Relaxed structures from a DFT study of Ir on Ga's site in GaN (P63mc)

They can include metastable forms and reference structures, such as a clean host or a free molecule. Learned potentials proposed many of the starting structures, and made any amorphous part.

A periodic cell (Ga77IrN78, charge +1, net moment 1 μB), relaxed in HSE06:
156
Lattice="11.1438 -2.7574 5.1846 -1.592 -8.2721 10.3692 6.3679 -5.5148 -10.3692" pbc="T T T"
N 7.964 -6.452 -8.409
Ga 6.368 -7.362 -7.768
N 6.368 -7.353 -5.82
N 9.555 -7.356 -5.82
N 12.744 -7.352 -5.825
N 4.784 -4.592 -5.845
Ga 6.372 -9.19 -5.186
Ga 4.776 -6.432 -5.191
Ga 7.961 -6.435 -5.188
Ga 11.142 -6.435 -5.183
N 6.37 -9.186 -3.227
N 9.548 -9.195 -3.227
N 12.736 -9.191 -3.231
N 15.924 -9.194 -3.232
N 4.774 -6.433 -3.237
N 7.962 -6.431 -3.236
N 11.144 -6.436 -3.232
N 3.186 -3.686 -3.239
N 6.368 -3.678 -3.237
Ga 4.765 -10.07 -2.624
Ga 7.959 -10.113 -2.592
Ga 11.143 -10.111 -2.593
Ga 14.323 -10.112 -2.592
Ga 9.55 -7.354 -2.595
Ga 12.731 -7.355 -2.592
Ga 15.906 -7.36 -2.608
Ga 6.37 -7.342 -2.599
Ga 4.778 -4.597 -2.595
Ga 7.96 -4.595 -2.595
N 6.422 -12.969 -0.639
N 7.943 -10.122 -0.634
N 11.139 -10.113 -0.639
N 14.327 -10.106 -0.642
N 4.724 -9.999 -0.637
N 9.548 -7.357 -0.641
N 12.737 -7.354 -0.642
N 3.169 -7.32 -0.642
N 6.369 -7.341 -0.644
N 4.785 -4.6 -0.642
N 7.962 -4.593 -0.641
N 11.142 -4.6 -0.641
N 3.204 -1.867 -0.644
Ir 4.816 -11.916 -0.103
Ga 7.999 -11.954 0.014
Ga 11.15 -11.949 -0.001
Ga 14.323 -11.942 -0.009
Ga 6.391 -9.151 0.016
Ga 9.551 -9.193 -0.001
Ga 12.732 -9.19 -0.003
Ga 4.774 -6.429 0.001
Ga 7.966 -6.427 -0.001
Ga 11.142 -6.439 -0.003
Ga 14.329 -6.437 -0.007
Ga 3.193 -3.697 0
Ga 6.371 -3.678 -0.001
Ga 9.554 -3.681 -0.007
Ga 1.61 -1.003 0.02
N 4.79 -11.935 1.896
N 14.315 -11.937 1.947
N 12.728 -9.19 1.95
N 9.552 -14.709 1.954
N 7.964 -11.951 1.954
N 11.14 -11.949 1.953
N 3.171 -9.178 1.962
N 6.37 -9.184 1.956
N 9.546 -9.195 1.951
N 1.585 -6.432 1.958
N 4.775 -6.435 1.955
N 7.96 -6.434 1.953
N 11.14 -6.439 1.95
N 3.185 -3.684 1.955
N 6.37 -3.677 1.954
N 9.555 -3.682 1.953
Ga 6.391 -12.889 2.583
Ga 9.558 -12.873 2.596
Ga 12.73 -12.861 2.59
Ga 4.77 -10.076 2.586
Ga 7.961 -10.11 2.598
Ga 11.139 -10.109 2.591
Ga 14.32 -10.096 2.588
Ga 9.55 -7.357 2.591
Ga 12.734 -7.354 2.588
Ga 3.179 -7.338 2.601
Ga 6.369 -7.343 2.598
Ga 1.591 -4.595 2.596
Ga 4.778 -4.597 2.594
Ga 7.958 -4.599 2.59
Ga 11.145 -4.608 2.589
Ga 3.194 -1.851 2.599
Ga 6.367 -1.841 2.589
N 14.325 -15.634 4.541
N 6.362 -12.867 4.529
N 9.546 -12.87 4.547
N 12.726 -12.857 4.546
N 1.593 -10.113 4.546
N 4.775 -10.114 4.532
N 7.956 -10.112 4.546
N 11.137 -10.107 4.547
N 6.368 -7.352 4.549
N 9.547 -7.357 4.546
N 12.733 -7.347 4.544
N 4.779 -4.594 4.548
N 7.963 -4.592 4.546
N 11.146 -4.611 4.545
N 3.186 -7.352 4.551
N 1.593 -4.596 4.551
Ga 12.712 -14.68 5.195
Ga 4.776 -11.948 5.183
Ga 7.955 -11.949 5.183
Ga 11.126 -11.94 5.188
Ga 14.266 -11.889 5.207
Ga 3.183 -9.192 5.182
Ga 6.367 -9.192 5.184
Ga 9.545 -9.192 5.188
Ga 12.72 -9.176 5.187
Ga 1.595 -6.433 5.184
Ga 4.778 -6.432 5.187
Ga 7.959 -6.438 5.187
Ga 11.138 -6.45 5.187
Ga 3.186 -3.679 5.188
Ga 6.369 -3.677 5.186
Ga 9.562 -3.715 5.196
N 12.735 -14.701 7.136
N 7.957 -11.948 7.137
N 11.139 -11.947 7.141
N 3.186 -9.196 7.135
N 6.368 -9.193 7.138
N 9.549 -9.192 7.144
N 1.597 -6.438 7.143
N 4.778 -6.434 7.139
N 7.962 -6.434 7.141
N 11.141 -6.437 7.142
Ga 0.026 -7.385 7.744
Ga 9.547 -12.87 7.774
Ga 12.728 -12.863 7.784
Ga 1.601 -10.125 7.771
Ga 4.778 -10.113 7.775
Ga 7.959 -10.111 7.779
Ga 11.139 -10.109 7.783
Ga 3.193 -7.359 7.772
Ga 6.369 -7.354 7.773
Ga 9.55 -7.356 7.782
N 4.782 -10.113 9.729
N 7.966 -10.108 9.743
N 11.143 -10.112 9.744
N 3.192 -7.363 9.727
N 6.369 -7.353 9.728
N 9.552 -7.353 9.743
Ga 11.142 -11.959 10.361
Ga 3.19 -9.203 10.369
Ga 6.367 -9.189 10.363
Ga 9.556 -9.189 10.374
N 11.146 -11.969 12.316
N 6.367 -9.187 12.324
N 9.561 -9.185 12.37
Ga 7.948 -10.12 12.919

A periodic cell (Ga77IrN78, net moment 2 μB), relaxed in HSE06:
156
Lattice="11.1438 -2.7574 5.1846 -1.592 -8.2721 10.3692 6.3679 -5.5148 -10.3692" pbc="T T T"
N 7.954 -6.445 -8.411
Ga 6.362 -7.358 -7.774
N 6.367 -7.352 -5.821
N 9.549 -7.352 -5.823
N 12.726 -7.354 -5.822
N 4.776 -4.595 -5.821
Ga 6.37 -9.189 -5.184
Ga 9.559 -9.188 -5.185
Ga 4.777 -6.432 -5.182
Ga 7.959 -6.434 -5.186
Ga 11.139 -6.432 -5.188
N 6.361 -9.184 -3.233
N 9.563 -9.184 -3.235
N 12.739 -9.189 -3.229
N 15.919 -9.192 -3.23
N 4.773 -6.431 -3.229
N 7.96 -6.435 -3.232
N 11.146 -6.429 -3.234
N 3.184 -3.677 -3.229
N 6.37 -3.682 -3.233
Ga 4.776 -10.108 -2.588
Ga 7.963 -10.073 -2.596
Ga 11.149 -10.109 -2.591
Ga 14.329 -10.111 -2.591
Ga 12.734 -7.351 -2.591
Ga 15.912 -7.355 -2.589
Ga 6.364 -7.346 -2.588
Ga 9.557 -7.346 -2.591
Ga 4.776 -4.594 -2.591
Ga 7.962 -4.598 -2.592
N 7.963 -9.96 -0.655
N 6.232 -12.942 -0.649
N 4.769 -10.106 -0.635
N 11.154 -10.106 -0.638
N 14.333 -10.109 -0.637
N 3.18 -7.35 -0.634
N 6.354 -7.326 -0.636
N 9.569 -7.328 -0.639
N 12.74 -7.349 -0.637
N 4.773 -4.59 -0.636
N 7.968 -4.599 -0.639
N 11.15 -4.587 -0.64
N 3.182 -1.842 -0.636
Ir 7.955 -11.958 -0.073
Ga 4.734 -11.942 0.009
Ga 11.185 -11.942 0.007
Ga 14.345 -11.947 0.003
Ga 6.347 -9.164 0.007
Ga 9.578 -9.164 0.006
Ga 12.744 -9.187 0.001
Ga 4.767 -6.423 0.005
Ga 7.964 -6.435 -0.001
Ga 11.153 -6.421 0.002
Ga 14.33 -6.433 0.002
Ga 3.181 -3.679 0.003
Ga 6.376 -3.689 0.001
Ga 9.555 -3.677 0.001
Ga 1.576 -0.954 0.009
N 7.956 -11.953 1.942
N 9.553 -14.717 1.956
N 4.764 -11.947 1.959
N 11.153 -11.947 1.958
N 14.33 -11.946 1.958
N 3.182 -9.188 1.959
N 6.361 -9.185 1.957
N 9.558 -9.187 1.957
N 12.737 -9.191 1.956
N 1.591 -6.434 1.961
N 4.771 -6.433 1.96
N 7.961 -6.436 1.955
N 11.145 -6.436 1.956
N 3.181 -3.679 1.959
N 6.369 -3.681 1.955
N 9.552 -3.677 1.956
Ga 6.351 -12.878 2.58
Ga 9.565 -12.877 2.578
Ga 12.741 -12.869 2.596
Ga 4.774 -10.109 2.595
Ga 7.959 -10.097 2.577
Ga 11.146 -10.11 2.596
Ga 14.328 -10.109 2.595
Ga 3.181 -7.351 2.602
Ga 9.553 -7.351 2.596
Ga 12.736 -7.353 2.595
Ga 6.367 -7.348 2.594
Ga 1.593 -4.599 2.602
Ga 4.776 -4.594 2.594
Ga 7.961 -4.598 2.594
Ga 11.141 -4.601 2.598
Ga 3.182 -1.839 2.594
Ga 6.37 -1.844 2.594
N 14.295 -15.627 4.547
N 6.369 -12.868 4.537
N 9.549 -12.866 4.536
N 1.594 -10.11 4.546
N 4.777 -10.111 4.547
N 7.958 -10.116 4.535
N 11.143 -10.11 4.549
N 6.369 -7.354 4.547
N 9.546 -7.362 4.549
N 12.734 -7.357 4.55
N 4.778 -4.595 4.546
N 7.956 -4.599 4.548
N 11.126 -4.622 4.549
N 12.732 -12.867 4.55
N 3.182 -7.351 4.562
N 1.597 -4.599 4.562
Ga 12.719 -14.706 5.187
Ga 7.958 -11.951 5.18
Ga 4.777 -11.95 5.182
Ga 11.14 -11.947 5.184
Ga 14.321 -11.944 5.188
Ga 3.185 -9.196 5.184
Ga 6.369 -9.193 5.182
Ga 9.548 -9.198 5.184
Ga 12.733 -9.192 5.19
Ga 1.594 -6.433 5.211
Ga 4.782 -6.432 5.183
Ga 7.96 -6.436 5.185
Ga 11.137 -6.449 5.19
Ga 6.368 -3.677 5.186
Ga 9.547 -3.679 5.184
N 12.731 -14.704 7.141
N 7.96 -11.95 7.134
N 11.143 -11.946 7.14
N 3.187 -9.203 7.135
N 6.37 -9.193 7.137
N 9.552 -9.195 7.14
N 4.789 -6.43 7.134
N 7.965 -6.434 7.138
N 11.145 -6.44 7.145
N 1.593 -6.434 7.2
Ga 9.552 -12.865 7.776
Ga 12.734 -12.867 7.777
Ga 1.592 -10.112 7.78
Ga 4.782 -10.118 7.778
Ga 7.96 -10.113 7.777
Ga 11.145 -10.109 7.784
Ga -0.031 -7.369 7.773
Ga 3.218 -7.37 7.772
Ga 6.378 -7.354 7.779
Ga 9.553 -7.356 7.778
N 4.794 -10.135 9.73
N 7.965 -10.113 9.73
N 11.151 -10.106 9.744
N 3.319 -7.425 9.716
N 6.402 -7.355 9.731
N 9.563 -7.354 9.73
Ga 11.148 -11.949 10.369
Ga 3.199 -9.224 10.375
Ga 6.372 -9.193 10.367
Ga 9.55 -9.189 10.368
N 11.142 -11.958 12.321
N 6.364 -9.191 12.322
N 9.541 -9.187 12.32
Ga 7.952 -10.111 12.964
